Relaxed structures: Fm-3m Cs2SnCl6(110) on P-62m NaO(10-10)

1 cell of Cs2SnCl6(110) on 3 of NaO(10-10), with [1-10] along [1-213]; the film is strained by +4.8% and +2.8% in the plane and −1.6% along its normal. The learned potential PET-MAD placed the film on the substrate, for up to three pairs of terminations. DFT then relaxed up to 6 Å on each side of the interface, with the rest of the substrate held and the rest of the film rigid, and the same atoms of each slab alone.

The interface (30 Cl, 10 Cs, 72 Na, 72 O and 5 Sn atoms), relaxed in r2SCAN+rVV10:
189
Lattice="4.4 6.1055 0 -8.8 6.1055 0 0 0 53.76" pbc="T T F"
Na -2.2 4.462 7.066
Na 2.2 4.462 7.066
Na -2.2 10.568 7.066
Na -0.001 2.004 7.312
O -8.051 6.067 7.266
O -5.159 6.072 7.281
O -3.651 6.067 7.266
O -0.759 6.072 7.281
O 0.749 6.067 7.266
O 3.641 6.072 7.281
Na -4.401 8.11 7.312
Na -0.001 8.11 7.312
O -2.965 3.062 8.835
O -1.442 3.068 8.83
O 1.435 3.062 8.835
O -5.842 9.173 8.83
O -2.965 9.168 8.835
O -1.442 9.173 8.83
Na -6.604 6.925 8.913
Na -2.203 6.925 8.913
Na 2.196 6.925 8.913
Na -4.401 4.878 8.995
Na -0.001 4.878 8.995
Na -4.401 10.984 8.995
Na -0.001 2.133 10.498
Na -4.401 8.239 10.498
Na -0.001 8.239 10.498
O -8.033 6.117 10.715
O -5.167 6.115 10.718
O -3.633 6.117 10.715
O -0.767 6.115 10.718
O 0.767 6.117 10.715
O 3.633 6.115 10.718
Na -2.2 4.172 10.858
Na 2.2 4.172 10.858
Na -2.2 10.277 10.858
Na -6.6 7.222 12.28
Na -2.2 7.222 12.28
Na 2.2 7.222 12.28
O -3.628 3.053 12.452
O -0.772 3.053 12.452
O 0.772 3.053 12.452
O -5.172 9.158 12.452
O -3.628 9.158 12.452
O -0.772 9.158 12.452
Na -4.4 5.189 12.628
Na 0 5.189 12.628
Na -4.4 11.295 12.628
Na 0 1.832 14.215
Na -2.2 3.872 14.215
Na 2.2 3.872 14.215
O -7.362 6.106 14.215
O -5.838 6.106 14.215
O -2.962 6.105 14.215
O -1.438 6.105 14.215
O 1.438 6.105 14.215
O 2.962 6.105 14.215
Na -4.4 7.938 14.215
Na 0 7.938 14.215
Na -2.2 9.977 14.215
Na -4.4 5.189 15.802
Na 0 5.189 15.802
Na -4.4 11.295 15.802
O -3.628 3.053 15.977
O -0.772 3.053 15.977
O 0.772 3.053 15.977
O -5.172 9.158 15.977
O -3.628 9.158 15.977
O -0.772 9.158 15.977
Na -6.6 7.222 16.149
Na -2.2 7.222 16.149
Na 2.2 7.222 16.149
Na -2.2 4.17 17.568
Na 2.2 4.17 17.568
Na -2.2 10.275 17.568
O -8.028 6.106 17.74
O -5.172 6.106 17.74
O -3.628 6.106 17.74
O -0.772 6.105 17.74
O 0.772 6.105 17.74
O 3.628 6.105 17.74
Na 0 2.137 17.916
Na -4.4 8.242 17.916
Na 0 8.242 17.916
O -2.962 3.053 19.503
O -1.438 3.053 19.503
O 1.438 3.053 19.503
Na -4.4 4.885 19.503
Na 0 4.885 19.503
Na -6.6 6.925 19.503
Na -2.2 6.924 19.503
Na 2.2 6.924 19.503
O -5.838 9.158 19.503
O -2.962 9.158 19.503
O -1.438 9.158 19.503
Na -4.4 10.991 19.503
Na 0 2.137 21.089
Na -4.4 8.242 21.089
Na 0 8.242 21.089
O -8.028 6.106 21.265
O -5.172 6.106 21.265
O -3.628 6.106 21.265
O -0.772 6.105 21.265
O 0.772 6.105 21.265
O 3.628 6.105 21.265
Na -2.2 4.17 21.437
Na 2.2 4.17 21.437
Na -2.2 10.275 21.437
Na -2.195 7.234 22.82
Na 2.169 7.236 22.908
Na -6.549 7.284 22.861
O -3.666 3.027 23.028
O -0.764 3.048 23.022
O 0.763 3.073 23.014
O -5.142 9.191 23.029
O -3.624 9.193 23.011
O -0.791 9.162 23.013
Na -4.403 5.178 23.214
Na -0.002 5.204 23.238
Na -4.391 11.336 23.32
O -2.903 6.05 24.655
Na 0.027 1.799 24.78
Na -2.186 3.864 24.774
Na 2.135 3.971 24.78
O -1.434 6.036 24.788
O -5.769 6.208 24.824
O -7.25 6.26 24.808
Na -4.237 7.917 24.829
Na -0.174 7.912 24.817
Na -2.211 10.149 24.817
O 1.39 6.194 24.895
O 2.898 6.201 24.942
O -3.849 9.604 26.238
O -5.211 9.306 26.316
O -3.728 3.178 26.391
Na -4.215 5.331 26.44
O -0.755 9.37 26.425
O -0.71 3.074 26.528
O 0.72 3.103 26.461
Na -0.055 5.261 26.696
Na 2.079 7.622 26.75
Na -6.471 7.483 26.869
Na -4.977 11.398 27.006
Na -2.368 9.111 27.993
Cl -3.989 7.039 28.272
Cl -7.427 5.811 28.707
Cl 1.723 5.98 28.71
Cs -0.294 2.42 30.37
Sn -4.748 9.969 30.406
Cl -2.484 8.839 30.839
Cs -4.922 5.584 31.053
Cl -4.161 11.683 32.147
Cl -5.97 8.646 32.26
Cl -3.478 2.497 32.502
Cl -1.494 5.33 32.501
Cl -0.442 2.476 34.193
Sn -2.44 3.875 34.248
Cs 1.862 5.407 34.259
Cs -2.468 8.479 34.257
Cl -4.456 5.302 34.37
Cl -3.446 2.449 35.968
Cl -1.423 5.297 35.964
Cl -5.647 8.559 36.104
Cl -3.62 11.4 36.109
Cs -0.207 2.337 37.826
Cl 2.15 5.304 37.825
Cs -4.664 5.414 37.826
Cl -2.618 8.553 37.827
Sn -4.636 9.978 37.827
Cl -5.646 8.555 39.547
Cl -3.623 11.403 39.544
Cl -3.447 2.453 39.683
Cl -1.42 5.294 39.688
Cl -0.428 2.447 41.401
Sn -2.435 3.872 41.41
Cl -4.443 5.297 41.403
Cs 1.942 5.408 41.406
Cs -2.405 8.447 41.408
Cl -3.432 2.467 43.162
Cl -1.437 5.275 43.163
Cl -5.636 8.574 43.227
Cl -3.627 11.372 43.23
Cs -0.032 2.241 44.914
Cs -4.827 5.501 44.926
Cl 2.17 5.3 44.956
Cl -2.637 8.543 44.96
Sn -4.636 9.971 45.015
Cl -5.671 8.529 46.668
Cl -3.602 11.415 46.665

The strained slab of Fm-3m Cs2SnCl6(110) alone (30 Cl, 10 Cs and 5 Sn atoms), relaxed in r2SCAN+rVV10:
45
Lattice="4.4 6.1055 0 -8.8 6.1055 0 0 0 30.72" pbc="T T F"
Cl -5.669 8.528 6.522
Cl -3.607 11.418 6.518
Cl 2.169 5.294 8.232
Cl -2.635 8.547 8.225
Sn -4.633 9.973 8.172
Cs -0.024 2.245 8.273
Cs -4.834 5.493 8.261
Cl -3.436 2.471 10.024
Cl -1.442 5.278 10.021
Cl -5.631 8.571 9.958
Cl -3.629 11.375 9.956
Cl -0.432 2.453 11.787
Sn -2.439 3.877 11.777
Cl -4.447 5.3 11.783
Cs 1.936 5.414 11.784
Cs -2.402 8.454 11.781
Cl -3.45 2.455 13.503
Cl -1.427 5.303 13.499
Cl -5.651 8.564 13.639
Cl -3.625 11.405 13.643
Cs -0.211 2.342 15.361
Cl 2.145 5.309 15.36
Cs -4.668 5.42 15.361
Cl -2.622 8.558 15.362
Sn -4.64 9.984 15.361
Cl -5.65 8.56 17.082
Cl -3.627 11.408 17.078
Cl -3.451 2.458 17.218
Cl -1.425 5.299 17.222
Cl -0.432 2.452 18.935
Sn -2.439 3.877 18.945
Cl -4.447 5.302 18.938
Cs 1.937 5.413 18.941
Cs -2.41 8.452 18.942
Cl -3.437 2.472 20.696
Cl -1.441 5.28 20.698
Cl -5.641 8.579 20.762
Cl -3.632 11.377 20.765
Cs -0.037 2.247 22.449
Cl 2.166 5.305 22.491
Cs -4.831 5.507 22.46
Cl -2.642 8.549 22.495
Sn -4.64 9.977 22.549
Cl -5.676 8.535 24.202
Cl -3.606 11.421 24.2
